Relaxed surfaces of Cl3Os (P63/mcm)

Miller indices refer to the conventional cell with roughly a = 6.1 Å, c = 5.5 Å. A slab's termination, or an adsorbate's site, needn't be the most stable one. Unless it was free, the lattice is the bulk crystal's, which may come from another functional.

A (10-10) slab (12 Cl and 4 Os atoms), relaxed in r2SCAN:
16
Lattice="5.6323 0 0 0 6.1042 0 0 0 22.9507" pbc="T T F"
Cl 4.224 2.121 7.058
Cl 1.408 3.983 7.058
Cl 1.408 1.159 8.713
Os 0 3.052 8.715
Os 2.816 3.052 8.715
Cl 4.224 4.945 8.713
Cl 4.224 2.119 10.369
Cl 1.408 3.986 10.369
Cl 1.408 0.934 12.582
Cl 4.224 5.171 12.582
Os 0 0 14.236
Os 2.816 0 14.236
Cl 4.224 1.893 14.237
Cl 1.408 4.212 14.237
Cl 1.408 0.931 15.892
Cl 4.224 5.173 15.892

A (10-10) slab with H added as an adsorbate (24 Cl, 1 H and 8 Os atoms), relaxed in r2SCAN with the first 16 atoms held:
33
Lattice="5.6323 6.1042 0 -5.6323 6.1042 0 0 0 22.9507" pbc="T T F"
Cl -1.408 2.121 5.808
Cl 1.408 3.983 5.808
Cl -1.408 8.225 5.808
Cl 1.408 10.088 5.808
Os -2.816 3.052 7.465
Os 0 3.052 7.465
Os 2.816 3.052 7.465
Cl -1.408 4.945 7.464
Cl 4.224 4.945 7.464
Cl -4.224 7.264 7.464
Cl 1.408 7.264 7.464
Os 0 9.156 7.465
Cl -1.408 2.119 9.119
Cl 1.408 3.986 9.119
Cl -1.408 8.223 9.119
Cl 1.408 10.09 9.119
Cl -1.325 5.293 11.289
Cl 4.12 5.191 11.372
Cl -4.236 6.862 11.432
Cl 1.392 7.099 11.399
Cl -1.431 1.956 13.048
Cl 1.393 4.252 13.093
H -2.293 4.436 13.104
Os -2.803 5.919 13.078
Os 5.506 6.077 13.071
Os 0.018 6.166 13.074
Os 2.784 6.156 13.07
Cl -1.517 7.956 13.057
Cl 1.18 10.259 13.088
Cl -4.243 6.886 14.703
Cl 1.398 7.132 14.727
Cl 4.119 5.224 14.786
Cl -1.324 5.345 14.887

A (10-10) slab with H added as an adsorbate (24 Cl, 1 H and 8 Os atoms), relaxed in r2SCAN with the first 16 atoms held:
33
Lattice="5.6323 6.1042 0 -5.6323 6.1042 0 0 0 22.9507" pbc="T T F"
Cl -1.408 2.121 5.808
Cl 1.408 3.983 5.808
Cl -1.408 8.225 5.808
Cl 1.408 10.088 5.808
Os -2.816 3.052 7.465
Os 0 3.052 7.465
Os 2.816 3.052 7.465
Cl -1.408 4.945 7.464
Cl 4.224 4.945 7.464
Cl -4.224 7.264 7.464
Cl 1.408 7.264 7.464
Os 0 9.156 7.465
Cl -1.408 2.119 9.119
Cl 1.408 3.986 9.119
Cl -1.408 8.223 9.119
Cl 1.408 10.09 9.119
Cl -1.439 5.146 11.369
Cl 1.439 7.062 11.369
Cl 4.301 5.142 11.593
Cl -4.301 7.066 11.593
Cl 1.348 4.176 12.919
Cl -1.348 8.033 12.919
Os 0 6.104 12.994
Os -2.728 6.125 13.09
Os 2.728 6.084 13.09
Os 0 0 13.309
Cl -1.478 1.863 13.253
Cl 1.478 10.346 13.253
Cl 3.997 4.928 14.701
Cl -1.32 5.155 14.715
Cl 1.32 7.054 14.715
Cl -3.997 7.28 14.701
H 0 0 14.893

A (10-10) slab (24 Cl and 8 Os atoms), relaxed in r2SCAN with the first 16 atoms held:
32
Lattice="5.6323 6.1042 0 -5.6323 6.1042 0 0 0 22.9507" pbc="T T F"
Cl -1.408 2.121 5.808
Cl 1.408 3.983 5.808
Cl -1.408 8.225 5.808
Cl 1.408 10.088 5.808
Os -2.816 3.052 7.465
Os 0 3.052 7.465
Os 2.816 3.052 7.465
Cl -1.408 4.945 7.464
Cl 4.224 4.945 7.464
Cl -4.224 7.264 7.464
Cl 1.408 7.264 7.464
Os 0 9.156 7.465
Cl -1.408 2.119 9.119
Cl 1.408 3.986 9.119
Cl -1.408 8.223 9.119
Cl 1.408 10.09 9.119
Cl -1.421 5.196 11.337
Cl 4.211 5.193 11.338
Cl -4.237 7.063 11.351
Cl 1.396 7.066 11.352
Os -0.02 0.022 12.999
Cl -1.42 1.921 13.004
Cl 1.395 4.237 12.994
Os -2.821 6.128 12.999
Os -0.019 6.127 12.999
Os 2.811 6.127 12.999
Cl -1.42 8.026 13.006
Cl 1.397 10.343 12.996
Cl -1.42 5.19 14.657
Cl 4.211 5.187 14.656
Cl -4.237 7.051 14.656
Cl 1.396 7.052 14.655

A (10-10) slab with CO added as an adsorbate (1 C, 24 Cl, 1 O and 8 Os atoms), relaxed in r2SCAN with the first 16 atoms held:
34
Lattice="5.6323 6.1042 0 -5.6323 6.1042 0 0 0 22.9507" pbc="T T F"
Cl -1.408 2.121 5.808
Cl 1.408 3.983 5.808
Cl -1.408 8.225 5.808
Cl 1.408 10.088 5.808
Os -2.816 3.052 7.465
Os 0 3.052 7.465
Os 2.816 3.052 7.465
Cl -1.408 4.945 7.464
Cl 4.224 4.945 7.464
Cl -4.224 7.264 7.464
Cl 1.408 7.264 7.464
Os 0 9.156 7.465
Cl -1.408 2.119 9.119
Cl 1.408 3.986 9.119
Cl -1.408 8.223 9.119
Cl 1.408 10.09 9.119
Cl 4.296 5.229 11.291
Cl -3.859 6.887 11.639
Cl 1.17 6.889 11.613
Cl -1.365 4.709 12.217
Cl 1.699 3.915 12.79
Cl 1.224 9.986 12.865
Cl -1.331 1.683 12.959
Os 2.843 5.943 13.031
Os 0.11 12.032 13.048
Os -3.037 5.649 13.585
Os 0.304 5.632 13.622
Cl -1.366 7.257 14.138
Cl 4.279 4.874 14.592
Cl 1.787 7.01 14.841
Cl -4.503 6.914 14.924
C 0.211 4.61 15.168
Cl -2.581 4.374 15.461
O 0.415 3.99 16.108

A (10-10) slab (24 Cl and 8 Os atoms), relaxed in r2SCAN with the first 16 atoms held:
32
Lattice="5.6323 6.1042 0 -5.6323 6.1042 0 0 0 22.9507" pbc="T T F"
Cl -1.408 2.121 5.808
Cl 1.408 3.983 5.808
Cl -1.408 8.225 5.808
Cl 1.408 10.088 5.808
Os -2.816 3.052 7.465
Os 0 3.052 7.465
Os 2.816 3.052 7.465
Cl -1.408 4.945 7.464
Cl 4.224 4.945 7.464
Cl -4.224 7.264 7.464
Cl 1.408 7.264 7.464
Os 0 9.156 7.465
Cl -1.408 2.119 9.119
Cl 1.408 3.986 9.119
Cl -1.408 8.223 9.119
Cl 1.408 10.09 9.119
Cl -4.174 7.018 11.335
Cl 1.457 7.016 11.329
Cl -1.36 5.139 11.442
Cl 4.277 5.137 11.438
Cl -1.357 1.787 13.037
Cl 1.457 4.098 13.03
Os -5.48 6.051 13.04
Os -2.867 6.052 13.043
Os 0.152 6.053 13.037
Os 2.765 6.052 13.035
Cl -1.358 7.892 13.042
Cl 1.461 10.201 13.041
Cl -1.356 5.144 14.643
Cl 4.272 5.14 14.637
Cl 1.46 7.01 14.747
Cl -4.176 7.006 14.755
